Relaxed crystal structures

CsTiF4 (P4/mmm), relaxed in PBEsol:
{"group": "P4/mmm", "cell": {"a": 3.941, "c": 6.666}, "sites": [["Cs", "1d", 0.5, 0.5, 0.5], ["Ti", "1a", 0, 0, 0], ["F", "2f", 0, 0.5, 0], ["F", "2g", 0, 0, 0.2894]]}
